Relaxed structures from a DFT study of one Pb atom on free-standing pristine monolayer 1H-MoS2

They can include metastable forms and reference structures, such as a clean host or a free molecule. Learned potentials proposed many of the starting structures, and made any amorphous part.

A slab (Mo27PbS54), relaxed in r2SCAN+rVV10:
82
Lattice="14.2758 8.2421 0 -14.2758 8.2421 0 0 0 17" pbc="T T F"
S -3.174 3.643 5.646
S -0.003 3.652 5.633
S 3.175 3.652 5.633
S -7.93 6.388 5.647
S -4.759 6.389 5.648
S -1.588 6.391 5.647
S 1.586 6.39 5.647
S 4.76 6.391 5.647
S 7.931 6.39 5.647
S -12.69 9.136 5.644
S -9.507 9.134 5.633
S -6.342 9.136 5.647
S -3.173 9.136 5.649
S -0.001 9.136 5.648
S 3.172 9.136 5.648
S 6.344 9.136 5.649
S 9.514 9.136 5.647
S 12.679 9.134 5.633
S -7.929 11.885 5.646
S -4.758 11.884 5.648
S -1.588 11.881 5.647
S 1.586 11.882 5.646
S 4.76 11.881 5.647
S 7.93 11.884 5.648
S -3.174 14.63 5.647
S -0.008 14.623 5.633
S 3.179 14.623 5.634
Mo -0.021 1.822 7.182
Mo -4.76 4.558 7.204
Mo -1.586 4.559 7.201
Mo 1.586 4.553 7.198
Mo 4.757 4.559 7.2
Mo -9.522 7.307 7.198
Mo -6.345 7.305 7.204
Mo -3.174 7.305 7.205
Mo -0.001 7.304 7.204
Mo 3.173 7.304 7.204
Mo 6.345 7.305 7.205
Mo 9.517 7.305 7.204
Mo -11.082 10.065 7.182
Mo -7.93 10.051 7.201
Mo -4.758 10.053 7.205
Mo -1.586 10.051 7.205
Mo 1.586 10.051 7.204
Mo 4.758 10.051 7.205
Mo 7.93 10.053 7.205
Mo 11.102 10.051 7.201
Mo -6.344 12.8 7.204
Mo -3.172 12.799 7.204
Mo -0.002 12.799 7.201
Mo 3.174 12.8 7.201
Mo 6.344 12.799 7.204
Mo -1.583 15.549 7.198
Mo 1.586 15.522 7.183
S -12.689 9.136 8.735
S -3.173 3.641 8.759
S -0.001 3.635 8.757
S 3.173 3.635 8.757
S -7.936 6.392 8.758
S -4.76 6.389 8.761
S -1.587 6.388 8.76
S 1.586 6.383 8.758
S 4.758 6.388 8.76
S 7.932 6.389 8.761
S -9.523 9.14 8.757
S -6.346 9.137 8.76
S -3.173 9.136 8.762
S 0 9.135 8.761
S 3.171 9.135 8.761
S 6.344 9.136 8.762
S 9.517 9.137 8.76
S 12.694 9.14 8.757
S -7.931 11.884 8.758
S -4.758 11.885 8.761
S -1.586 11.884 8.76
S 1.586 11.884 8.759
S 4.757 11.884 8.76
S 7.93 11.885 8.761
S -3.168 14.634 8.758
S 0.005 14.633 8.757
S 3.166 14.634 8.757
Pb -12.662 9.165 11.367

A slab (Mo27PbS54), relaxed in r2SCAN+rVV10:
82
Lattice="14.2758 8.2421 0 -14.2758 8.2421 0 0 0 17" pbc="T T F"
S -1.575 0.954 6.03
S 1.609 0.972 6.009
S -11.061 6.437 6.004
S 11.102 6.456 6.006
S -4.77 11.924 6.032
S -1.581 11.921 6.028
S 1.631 11.919 6.003
S 4.793 11.928 6.048
S 0.017 14.696 5.995
S -6.32 3.692 6.065
S -3.155 3.691 6.067
S 0.014 3.699 6.06
S 3.188 3.699 6.06
S 6.35 3.693 6.059
S -7.907 6.44 6.056
S -4.741 6.434 6.07
S -1.571 6.44 6.071
S 1.603 6.441 6.067
S 4.771 6.442 6.067
S 7.941 6.443 6.057
S -9.499 9.19 6.053
S -6.332 9.182 6.061
S -3.164 9.172 6.053
S 0.024 9.176 6.053
S 3.189 9.184 6.062
S 6.364 9.186 6.062
S 9.533 9.195 6.06
Mo 12.709 7.339 7.543
Mo -12.668 7.362 7.512
Mo 0.047 12.874 7.516
Mo 0.018 1.848 7.596
Mo -3.15 1.854 7.615
Mo 3.184 1.858 7.603
Mo -7.911 4.609 7.614
Mo -4.738 4.604 7.627
Mo -1.569 4.605 7.623
Mo 1.602 4.606 7.619
Mo 4.771 4.609 7.621
Mo 7.942 4.605 7.608
Mo -9.504 7.355 7.6
Mo -6.329 7.353 7.621
Mo -3.16 7.355 7.626
Mo 0.02 7.357 7.624
Mo 3.187 7.358 7.624
Mo 6.361 7.356 7.62
Mo 9.539 7.359 7.603
Mo -7.918 10.103 7.614
Mo -4.742 10.104 7.608
Mo -1.569 10.077 7.601
Mo 1.598 10.114 7.604
Mo 4.777 10.105 7.614
Mo 7.948 10.103 7.621
Mo -3.185 12.873 7.563
Mo 3.189 12.854 7.579
S -1.539 11.995 9.042
S -1.537 0.891 9.149
S -11.14 6.439 9.131
S -12.695 9.138 9.137
S 1.588 11.996 9.133
S -3.123 14.672 9.139
S -6.331 3.691 9.178
S -3.149 3.68 9.18
S 0.018 3.675 9.167
S 3.184 3.681 9.172
S 6.36 3.691 9.172
S -7.927 6.441 9.17
S -4.745 6.438 9.182
S -1.569 6.438 9.181
S 1.603 6.437 9.18
S 4.775 6.441 9.179
S 7.956 6.438 9.167
S -9.509 9.182 9.161
S -6.328 9.192 9.17
S -3.156 9.195 9.173
S 0.019 9.197 9.169
S 3.182 9.202 9.17
S 6.359 9.189 9.176
S 9.539 9.181 9.169
S -4.734 11.944 9.15
S 4.766 11.944 9.156
Pb 0.016 14.636 10.128
S -1.439 12.207 11.005

A slab (Mo27PbS54), relaxed in r2SCAN+rVV10:
82
Lattice="14.2758 8.2421 0 -14.2758 8.2421 0 0 0 17" pbc="T T F"
S -1.593 0.924 5.453
S 1.591 0.924 5.453
S -6.348 3.664 5.464
S -3.176 3.664 5.463
S -0.001 3.657 5.469
S 3.174 3.664 5.463
S 6.346 3.664 5.463
S -11.094 6.41 5.453
S -7.929 6.412 5.463
S -4.76 6.41 5.464
S -1.587 6.407 5.464
S 1.585 6.408 5.464
S 4.757 6.41 5.464
S 7.927 6.412 5.463
S 11.092 6.41 5.454
S -9.516 9.159 5.466
S -6.343 9.159 5.464
S -3.173 9.154 5.464
S -0.001 9.155 5.467
S 3.171 9.154 5.464
S 6.341 9.159 5.464
S 9.514 9.159 5.467
S -4.754 11.908 5.469
S -1.592 11.896 5.454
S 1.589 11.896 5.454
S 4.752 11.908 5.469
S -0.001 14.652 5.524
Mo -3.176 1.836 7.021
Mo -0.001 1.821 7.023
Mo 3.174 1.836 7.02
Mo -7.932 4.581 7.021
Mo -4.761 4.579 7.021
Mo -1.589 4.577 7.021
Mo 1.587 4.577 7.021
Mo 4.759 4.579 7.021
Mo 7.93 4.581 7.021
Mo -12.656 7.346 7.003
Mo -9.513 7.326 7.02
Mo -6.344 7.327 7.021
Mo -3.173 7.324 7.021
Mo -0.001 7.322 7.021
Mo 3.171 7.324 7.021
Mo 6.342 7.327 7.021
Mo 9.511 7.326 7.021
Mo 12.655 7.346 7.005
Mo -7.928 10.076 7.021
Mo -4.758 10.072 7.021
Mo -1.59 10.069 7.021
Mo 1.588 10.069 7.021
Mo 4.755 10.072 7.021
Mo 7.926 10.076 7.021
Mo -3.165 12.826 7.024
Mo -0.001 12.782 7.006
Mo 3.163 12.825 7.024
S -1.589 0.919 8.584
S 1.587 0.919 8.584
S -6.348 3.664 8.578
S -3.176 3.666 8.578
S -0.001 3.661 8.575
S 3.174 3.666 8.578
S 6.346 3.664 8.578
S -11.101 6.41 8.584
S -7.929 6.411 8.578
S -4.76 6.41 8.577
S -1.587 6.407 8.578
S 1.585 6.407 8.578
S 4.758 6.41 8.577
S 7.926 6.411 8.578
S 11.098 6.41 8.584
S -9.513 9.161 8.575
S -6.344 9.159 8.578
S -3.175 9.154 8.579
S -0.001 9.151 8.576
S 3.173 9.154 8.578
S 6.342 9.159 8.578
S 9.51 9.161 8.575
S -4.758 11.906 8.575
S -1.59 11.901 8.585
S 1.588 11.901 8.585
S 4.756 11.906 8.575
Pb -0.002 14.651 9.269
S 0.008 14.67 11.547

A slab (Mo27PbS54), relaxed in r2SCAN+rVV10:
82
Lattice="14.2758 8.2421 0 -14.2758 8.2421 0 0 0 17" pbc="T T F"
S -3.124 3.688 5.308
S 0.074 3.681 5.3
S 3.234 3.652 5.275
S -7.906 6.342 5.305
S -4.73 6.366 5.283
S -1.53 6.405 5.275
S 1.653 6.427 5.267
S 4.811 6.407 5.284
S 7.933 6.355 5.307
S -9.478 9.102 5.299
S -6.327 9.091 5.266
S -3.133 9.108 5.274
S -12.641 9.163 5.329
S 0.068 9.151 5.299
S 3.243 9.17 5.305
S 6.431 9.156 5.335
S -4.738 11.831 5.299
S 7.976 11.831 5.335
S -7.899 11.858 5.274
S -1.567 11.859 5.329
S 9.656 9.077 5.391
S 1.61 11.913 5.365
S 4.772 11.897 5.356
S 3.177 14.628 5.365
S -1.512 0.949 5.497
S -3.166 14.57 5.495
S -0.26 14.802 6.066
Mo 1.667 4.615 6.831
Mo 4.809 4.564 6.833
Mo -6.316 7.276 6.841
Mo -3.134 7.289 6.832
Mo 0.059 7.315 6.835
Mo 3.229 7.326 6.842
Mo -7.892 10.027 6.834
Mo -4.749 9.985 6.831
Mo -3.034 1.932 6.887
Mo 0.155 1.909 6.918
Mo -4.725 4.562 6.866
Mo -1.526 4.609 6.857
Mo 9.499 7.155 6.886
Mo -9.458 7.284 6.879
Mo 6.375 7.304 6.866
Mo -1.556 10.004 6.86
Mo 1.652 10.043 6.879
Mo 8.02 10.022 6.907
Mo -11.029 10.082 6.86
Mo 4.819 10.052 6.889
Mo -3.163 12.647 6.917
Mo -6.341 12.753 6.856
Mo 3.191 12.81 6.935
Mo 6.394 12.778 6.889
Mo -12.559 7.432 6.955
Mo -0.027 12.654 6.954
S -3.123 3.749 8.439
S 3.241 3.682 8.398
S 0.112 3.78 8.422
S 7.881 6.324 8.439
S -7.872 6.372 8.43
S -4.723 6.395 8.403
S -1.532 6.426 8.401
S 1.651 6.425 8.397
S 4.789 6.387 8.403
S -9.449 9.135 8.411
S -6.325 9.094 8.396
S -3.155 9.088 8.397
S 0.053 9.11 8.411
S 3.235 9.126 8.431
S 6.408 9.124 8.441
S -4.804 11.749 8.421
S -7.918 11.85 8.4
S 7.991 11.867 8.441
S 1.709 0.989 8.497
S -11.029 6.414 8.489
S 9.694 9.055 8.478
S -1.589 11.761 8.496
S 1.62 11.839 8.489
S 4.808 11.876 8.453
S -1.44 1.309 8.61
S -3.44 14.329 8.609
Pb -0.2 14.766 8.875
Mo 11.676 7.911 9.635
S 11.874 7.796 11.734

A slab (Mo27PbS54), relaxed in r2SCAN+rVV10:
82
Lattice="14.2758 8.2421 0 -14.2758 8.2421 0 0 0 17" pbc="T T F"
S 3.186 3.65 5.647
S -3.164 3.659 5.634
S 0.015 3.659 5.634
S -7.92 6.396 5.648
S -4.749 6.398 5.647
S -1.575 6.397 5.647
S 1.599 6.399 5.647
S 4.77 6.396 5.648
S 7.941 6.395 5.647
S -12.667 9.141 5.633
S -9.503 9.143 5.647
S -6.333 9.143 5.649
S -3.161 9.143 5.648
S 0.012 9.143 5.648
S 3.184 9.143 5.649
S 6.353 9.143 5.648
S 9.518 9.141 5.634
S 12.701 9.143 5.644
S -7.919 11.891 5.648
S -4.749 11.888 5.647
S -1.575 11.889 5.647
S 1.599 11.888 5.648
S 4.769 11.891 5.648
S 7.941 11.892 5.647
S -3.169 14.63 5.633
S 0.019 14.63 5.633
S 3.185 14.637 5.647
Mo 0.033 1.829 7.182
Mo -4.746 4.566 7.201
Mo -1.575 4.56 7.198
Mo 1.597 4.566 7.201
Mo 4.771 4.565 7.204
Mo -9.506 7.312 7.204
Mo -6.334 7.312 7.205
Mo -3.162 7.311 7.204
Mo 0.012 7.311 7.204
Mo 3.185 7.312 7.205
Mo 6.356 7.312 7.204
Mo 9.533 7.314 7.198
Mo -11.091 10.058 7.201
Mo -7.919 10.06 7.205
Mo -4.747 10.058 7.205
Mo -1.575 10.058 7.204
Mo 1.597 10.058 7.206
Mo 4.769 10.06 7.205
Mo 7.942 10.058 7.201
Mo 11.093 10.071 7.183
Mo -6.333 12.806 7.204
Mo -3.163 12.806 7.201
Mo 0.013 12.806 7.201
Mo 3.183 12.806 7.204
Mo 6.355 12.807 7.204
Mo -1.575 15.529 7.182
Mo 1.593 15.556 7.198
S 12.701 9.143 8.735
S -3.162 3.642 8.757
S 0.012 3.642 8.757
S 3.184 3.648 8.759
S -7.921 6.396 8.762
S -4.747 6.395 8.761
S -1.575 6.39 8.758
S 1.598 6.395 8.761
S 4.771 6.396 8.762
S 7.947 6.399 8.758
S -12.683 9.147 8.757
S -9.507 9.144 8.76
S -6.333 9.143 8.762
S -3.16 9.142 8.762
S 0.011 9.142 8.762
S 3.184 9.143 8.762
S 6.357 9.144 8.761
S 9.534 9.147 8.757
S -7.919 11.892 8.762
S -4.746 11.891 8.76
S -1.575 11.891 8.759
S 1.597 11.891 8.761
S 4.77 11.892 8.762
S 7.942 11.891 8.759
S -3.155 14.641 8.757
S 0.005 14.641 8.757
S 3.179 14.641 8.758
Pb 12.704 9.114 11.367

A slab (Mo27PbS54), relaxed in r2SCAN+rVV10:
82
Lattice="14.2758 8.2421 0 -14.2758 8.2421 0 0 0 17" pbc="T T F"
S -1.592 0.927 5.633
S 1.587 0.927 5.633
S -6.348 3.664 5.648
S -3.176 3.666 5.647
S -0.002 3.665 5.647
S 3.172 3.666 5.647
S 6.343 3.664 5.648
S -11.095 6.408 5.633
S -7.93 6.411 5.647
S -4.761 6.411 5.649
S -1.589 6.41 5.648
S 1.584 6.41 5.648
S 4.756 6.411 5.649
S 7.926 6.411 5.647
S 11.09 6.408 5.634
S -9.518 9.159 5.646
S -6.346 9.158 5.648
S -3.176 9.156 5.647
S -0.002 9.156 5.647
S 3.171 9.156 5.647
S 6.342 9.158 5.648
S 9.513 9.159 5.647
S -4.762 11.905 5.647
S -1.596 11.898 5.634
S 1.591 11.897 5.634
S 4.757 11.905 5.647
S -0.003 14.653 5.644
Mo -3.174 1.833 7.201
Mo -0.002 1.827 7.198
Mo 3.169 1.833 7.201
Mo -7.933 4.58 7.204
Mo -4.762 4.579 7.205
Mo -1.589 4.579 7.204
Mo 1.584 4.579 7.204
Mo 4.757 4.579 7.205
Mo 7.929 4.58 7.204
Mo -12.67 7.339 7.182
Mo -9.519 7.325 7.201
Mo -6.346 7.327 7.205
Mo -3.174 7.326 7.205
Mo -0.002 7.325 7.204
Mo 3.17 7.326 7.205
Mo 6.342 7.327 7.205
Mo 9.514 7.325 7.201
Mo 12.666 7.339 7.182
Mo -7.932 10.075 7.204
Mo -4.761 10.074 7.204
Mo -1.59 10.074 7.201
Mo 1.585 10.074 7.201
Mo 4.756 10.074 7.204
Mo 7.927 10.075 7.204
Mo -3.171 12.824 7.198
Mo -0.002 12.797 7.183
Mo 3.166 12.824 7.198
S -0.002 14.653 8.735
S -3.175 3.663 8.76
S -0.002 3.658 8.758
S 3.17 3.662 8.76
S 6.344 3.663 8.761
S -11.111 6.415 8.757
S -7.934 6.411 8.76
S -4.761 6.411 8.762
S -1.588 6.41 8.761
S 1.583 6.41 8.761
S 4.756 6.411 8.762
S 7.929 6.411 8.76
S 11.106 6.414 8.757
S -12.691 9.152 8.757
S -9.52 9.158 8.758
S -6.347 9.159 8.761
S -3.174 9.159 8.76
S -0.002 9.158 8.759
S 3.169 9.159 8.76
S 6.342 9.159 8.761
S 9.515 9.158 8.759
S 12.687 9.152 8.757
S -4.756 11.908 8.758
S -1.583 11.908 8.757
S 1.578 11.908 8.757
S 4.752 11.908 8.758
S 7.927 11.906 8.761
Pb 0.021 14.67 11.367
